Relaxed structures: Fm-3m Co(111) on Fm-3m TiN(100)

5 cells of Co(111) on 3 of TiN(100), with [1-21] along [001]; the film is strained by +2.5% and −1.3% in the plane and −0.7% along its normal. The learned potential PET-MAD placed the film on the substrate, for up to three pairs of terminations. DFT then relaxed up to 6 Å on each side of the interface, with the rest of the substrate held and the rest of the film rigid, and the same atoms of each slab alone.

The interface (Co30N18Ti18), relaxed in r2SCAN+rVV10:
66
Lattice="2.9929 2.9929 0 -5.9858 2.9929 0 0 0 35.84" pbc="T T F"
N -5.984 2.993 6.509
N -2.991 2.993 6.509
N 0.001 2.992 6.509
Ti -1.496 1.494 6.692
Ti -4.489 4.487 6.692
Ti -1.496 4.487 6.692
N -1.497 1.495 8.673
Ti -2.995 2.991 8.693
Ti -0.002 2.991 8.693
Ti 2.991 2.991 8.693
N -4.49 4.488 8.673
N -1.497 4.488 8.673
Ti -1.499 1.496 10.773
Ti 1.494 1.496 10.773
N -2.993 2.992 10.802
N 0 2.992 10.802
N 2.992 2.992 10.802
Ti -1.499 4.489 10.773
N -1.516 1.477 12.884
N 1.477 1.477 12.89
Ti -3.01 2.968 12.916
Ti -0.021 2.972 12.897
Ti 2.967 2.977 12.916
N -1.517 4.471 12.89
Ti -1.539 1.453 15.005
Ti 1.44 1.471 15.003
N -3.035 2.954 15.036
Ti -1.523 4.433 15.002
N -3.032 5.944 15.037
N -0.041 2.951 15.056
N -1.557 1.439 17.107
Ti -3.044 2.934 17.11
Ti 2.937 2.938 17.117
N -4.54 4.418 17.103
N -1.565 4.436 17.1
Ti -0.048 2.947 17.296
Co -4.419 4.091 19.12
Co -1.864 4.533 19.113
Co -0.786 0.457 19.482
Co -2.492 2.165 19.465
Co -0.147 2.807 19.634
Co -3.984 2.594 21.242
Co -3.351 4.954 21.25
Co 0.291 1.351 21.413
Co -1.607 3.243 21.405
Co 0.853 3.813 21.468
Co -1.129 1.828 23.405
Co 1.266 2.403 23.395
Co -5.338 2.982 23.371
Co -2.966 3.603 23.37
Co -0.555 4.222 23.39
Co -0.717 0.446 25.394
Co -2.513 2.242 25.394
Co -0.119 2.841 25.394
Co -4.309 4.038 25.394
Co -1.915 4.636 25.394
Co 0.28 1.444 27.402
Co -3.91 2.641 27.402
Co -1.516 3.24 27.402
Co 0.879 3.838 27.402
Co -3.311 5.035 27.402
Co -1.116 1.843 29.411
Co 1.278 2.441 29.411
Co -5.306 3.04 29.411
Co -2.912 3.639 29.411
Co -0.518 4.237 29.411

The strained slab of Fm-3m Co(111) alone (Co30), relaxed in r2SCAN+rVV10:
30
Lattice="2.9929 2.9929 0 -5.9858 2.9929 0 0 0 24" pbc="T T F"
Co -2.674 2.072 7.024
Co -0.28 2.67 7.024
Co 2.115 3.269 7.024
Co -4.47 3.868 7.024
Co -2.075 4.466 7.024
Co 0.136 1.287 8.96
Co -4.054 2.485 8.96
Co -1.66 3.083 8.96
Co 0.734 3.682 8.96
Co -3.456 4.879 8.96
Co -1.25 1.698 10.996
Co 1.144 2.297 10.996
Co -5.44 2.896 10.996
Co -3.046 3.494 10.996
Co -0.651 4.093 10.996
Co -2.64 2.107 13.004
Co -0.246 2.706 13.004
Co 2.149 3.304 13.004
Co -4.436 3.903 13.004
Co -2.041 4.502 13.004
Co 0.153 1.309 15.013
Co -4.037 2.506 15.013
Co -1.642 3.105 15.013
Co 0.752 3.703 15.013
Co -3.438 4.901 15.013
Co -1.243 1.708 17.021
Co 1.151 2.307 17.021
Co -5.433 2.905 17.021
Co -3.039 3.504 17.021
Co -0.645 4.102 17.021
